Relaxed surfaces of BiTiSbO6 (P312)

Miller indices refer to the conventional cell with roughly a = 5.2 Å, c = 5.0 Å. A slab's termination, or an adsorbate's site, needn't be the most stable one. Unless it was free, the lattice is the bulk crystal's, which may come from another functional.

A (0001) slab (6 Bi, 36 O, 6 Sb and 6 Ti atoms), relaxed in r2SCAN+rVV10:
54
Lattice="5.2269 0 0 0 9.0532 0 0 0 29.497" pbc="T T F"
Bi 0.05 9.049 7.73
O 4.248 1.537 8.732
O 1.531 2.647 8.653
O 4.658 4.542 8.688
O 1.639 6.424 8.708
O 4.323 7.516 8.779
O 1.874 9.036 8.764
Ti 0.025 3.108 9.642
Sb 0.063 6.024 9.776
Sb 2.558 1.528 9.871
Ti 2.573 7.466 9.942
O 3.585 2.892 10.804
O 0.76 4.499 10.849
O 3.619 6.168 10.832
O 3.256 0.002 10.888
O 0.931 1.697 10.961
O 0.985 7.355 10.979
Bi 0.011 0.106 12.293
Bi 2.607 4.435 12.276
O 1.934 0.006 13.65
O 4.265 1.705 13.658
O 1.654 2.859 13.686
O 4.564 4.496 13.685
O 1.652 6.19 13.675
O 4.223 7.356 13.653
Sb 5.217 6.032 14.733
Ti 2.614 7.544 14.688
Sb 2.623 1.506 14.764
Ti 5.226 3.017 14.809
O 0.961 1.663 15.822
O 3.617 2.83 15.844
O 0.68 4.532 15.847
O 3.575 6.232 15.839
O 0.959 7.386 15.811
O 3.276 9.023 15.812
Bi 2.603 4.632 17.204
Bi 0.006 8.962 17.221
O 1.629 2.828 18.518
O 1.682 6.224 18.536
O 4.585 4.529 18.609
O 1.854 9.026 18.648
O 4.221 1.641 18.665
O 4.255 7.418 18.693
Ti 0.04 2.94 19.555
Sb 0.056 6.055 19.626
Sb 2.551 1.497 19.721
Ti 2.588 7.635 19.855
O 3.517 2.989 20.718
O 0.739 4.509 20.733
O 3.183 0.015 20.809
O 0.975 1.897 20.789
O 3.593 6.064 20.765
O 1.083 7.174 20.844
Bi 2.564 4.522 21.767

A (11-22) slab (6 Bi, 36 O, 6 Sb and 6 Ti atoms), relaxed in r2SCAN+rVV10:
54
Lattice="7.1867 0 0 0 9.0532 0 0 0 24.3141" pbc="T T F"
O 6.214 0.019 7.083
O 5.541 6.498 7.536
O 5.521 2.616 7.603
O 1.244 2.86 7.644
O 1.204 6.238 7.76
Sb 7.142 1.507 7.876
Ti 7.115 7.472 7.883
Bi 3.445 9.04 7.896
O 1.297 9.047 8.098
O 3.816 4.543 9.011
Bi 1.431 4.567 9.147
O 3.636 1.542 9.33
Ti 5.046 3.049 9.304
O 3.613 7.489 9.325
Sb 5.04 6.072 9.355
O 6.274 4.539 9.632
O 6.543 1.638 9.714
O 6.534 7.441 9.668
O 1.972 9.027 11.018
O 1.722 2.773 11.118
O 1.715 6.244 11.095
Sb 3.216 1.475 11.316
O 4.61 2.847 11.268
O 4.594 6.203 11.271
Bi 6.77 0.001 11.391
Ti 3.146 7.516 11.391
O 4.445 9.017 11.632
O 0.008 4.49 12.682
Ti 1.307 2.989 12.924
Bi 4.87 4.528 12.923
O 7.046 1.676 13.043
Sb 1.237 6.001 12.998
O 7.03 7.373 13.046
O 2.738 1.718 13.219
O 2.731 7.3 13.196
O 2.481 4.5 13.296
O 5.105 2.914 14.646
O 5.097 6.165 14.6
O 5.366 0.013 14.682
Sb 6.6 1.546 14.959
O 0.841 2.963 14.989
O 0.817 6.069 14.984
Ti 6.594 7.576 15.01
Bi 3.022 0.04 15.167
O 0.637 0.017 15.303
O 3.157 4.521 16.216
Ti 4.524 2.946 16.431
Bi 1.008 4.514 16.419
Sb 4.498 6.034 16.439
O 3.249 1.711 16.555
O 6.119 7.143 16.711
O 3.21 7.386 16.67
O 6.099 1.971 16.778
O 5.425 4.545 17.232

A (2-1-12) slab (6 Bi, 36 O, 6 Sb and 6 Ti atoms), relaxed in r2SCAN+rVV10:
54
Lattice="7.1867 0 0 0 9.0532 0 0 0 26.1657" pbc="T T F"
O 1.48 4.577 7.553
O 3.635 2.86 8.361
O 3.641 6.12 8.52
Bi 5.143 4.594 8.713
O 7.077 2.746 8.832
Sb 1.815 3.084 8.781
Ti 1.889 5.893 8.799
O 6.949 6.141 8.988
O 6.501 9.048 9.147
O 1.706 7.509 9.92
O 1.722 1.564 10.038
O 1.957 4.538 10.104
Ti 6.861 1.43 10.199
Sb 6.945 7.538 10.322
Bi 3.307 0.011 10.49
O 5.016 1.686 10.741
O 5.014 7.377 10.817
O 4.877 4.566 10.924
O 0.105 0.007 11.55
O 7.019 2.87 11.787
O 7.008 6.254 11.883
Sb 5.112 3.023 12.18
Ti 5.067 6.123 12.212
Bi 1.345 4.525 12.37
O 3.155 2.87 12.505
O 3.143 6.211 12.531
O 2.928 0.011 12.672
O 5.327 4.538 13.494
O 5.112 1.684 13.634
O 5.099 7.397 13.661
Bi 6.91 9.051 13.796
Ti 3.187 1.597 13.954
Sb 3.143 7.549 13.986
O 1.247 1.728 14.283
O 1.236 7.397 14.378
O 0.963 4.534 14.616
O 3.377 0.04 15.242
O 3.241 2.85 15.348
O 3.238 6.212 15.425
Bi 4.947 4.538 15.675
Sb 1.31 3.012 15.844
Ti 1.394 5.956 15.966
O 6.298 0.012 16.061
O 6.533 6.09 16.127
O 6.548 2.982 16.246
O 1.754 4.521 17.018
O 1.305 1.615 17.178
O 1.178 7.273 17.334
Ti 6.366 1.366 17.366
Sb 6.44 7.61 17.385
Bi 3.112 0.067 17.453
O 4.614 1.593 17.646
O 4.619 7.387 17.805
O 6.775 0.05 18.613

A (0001) slab (10 Bi, 60 O, 10 Sb and 10 Ti atoms), relaxed in r2SCAN+rVV10 with the first 32 atoms held:
90
Lattice="5.2269 0 0 0 9.0532 0 0 0 39.3617" pbc="T T F"
O 0.958 1.686 15.829
O 3.594 2.854 15.829
O 0.674 4.514 15.829
O 3.572 6.212 15.829
O 0.981 7.38 15.829
O 3.288 9.04 15.829
Bi 0 0 17.215
Bi 2.613 4.527 17.215
O 4.268 1.686 18.6
O 1.633 2.854 18.6
O 4.552 4.514 18.6
O 1.655 6.212 18.6
O 4.246 7.38 18.6
O 1.939 9.04 18.6
Sb 2.613 1.509 19.681
Ti 0 3.018 19.681
Sb 0 6.035 19.681
Ti 2.613 7.544 19.681
O 0.958 1.686 20.761
O 3.594 2.854 20.761
O 0.674 4.514 20.761
O 3.572 6.212 20.761
O 0.981 7.38 20.761
O 3.288 9.04 20.761
Bi 0 0 22.147
Bi 2.613 4.527 22.147
O 4.268 1.686 23.533
O 1.633 2.854 23.533
O 4.552 4.514 23.533
O 1.655 6.212 23.533
O 4.246 7.38 23.533
O 1.939 9.04 23.533
Bi 0.048 0 7.736
O 4.242 1.538 8.738
O 1.527 2.645 8.654
O 4.656 4.541 8.689
O 1.636 6.429 8.708
O 4.32 7.517 8.783
O 1.872 9.038 8.769
Ti 0.023 3.105 9.645
Sb 0.06 6.023 9.774
Sb 2.553 1.531 9.881
Ti 2.57 7.471 9.944
O 3.581 2.899 10.805
O 0.761 4.502 10.847
O 3.617 6.167 10.835
O 3.249 0.001 10.895
O 0.925 1.7 10.963
O 0.982 7.351 10.982
Bi 0.016 0.084 12.307
Bi 2.603 4.456 12.266
O 1.927 0 13.668
O 4.257 1.703 13.662
O 1.643 2.85 13.672
O 4.573 4.511 13.668
O 1.658 6.199 13.675
O 4.237 7.374 13.67
Sb 0 6.042 14.745
Ti 2.617 7.529 14.731
Sb 2.614 1.504 14.761
Ti 0 3.034 14.762
Sb 2.613 1.515 24.617
Ti 5.223 3.002 24.631
Sb 0 6.03 24.601
Ti 2.614 7.561 24.6
O 0.955 1.672 25.687
O 3.603 2.847 25.691
O 0.686 4.526 25.694
O 3.583 6.229 25.699
O 0.971 7.377 25.689
O 3.268 9.038 25.694
Bi 2.598 4.61 27.055
Bi 0.011 8.983 27.096
O 1.632 2.824 28.38
O 1.688 6.226 28.398
O 4.224 1.641 28.527
O 4.592 4.528 28.467
O 1.853 9.028 28.515
O 4.259 7.426 28.557
Ti 0.043 2.944 29.418
Sb 0.061 6.057 29.481
Sb 2.553 1.496 29.588
Ti 2.591 7.631 29.717
O 3.521 2.991 30.578
O 0.741 4.511 30.592
O 3.598 6.065 30.623
O 3.185 0.015 30.673
O 0.977 1.902 30.654
O 1.087 7.172 30.708
Bi 2.566 4.526 31.626
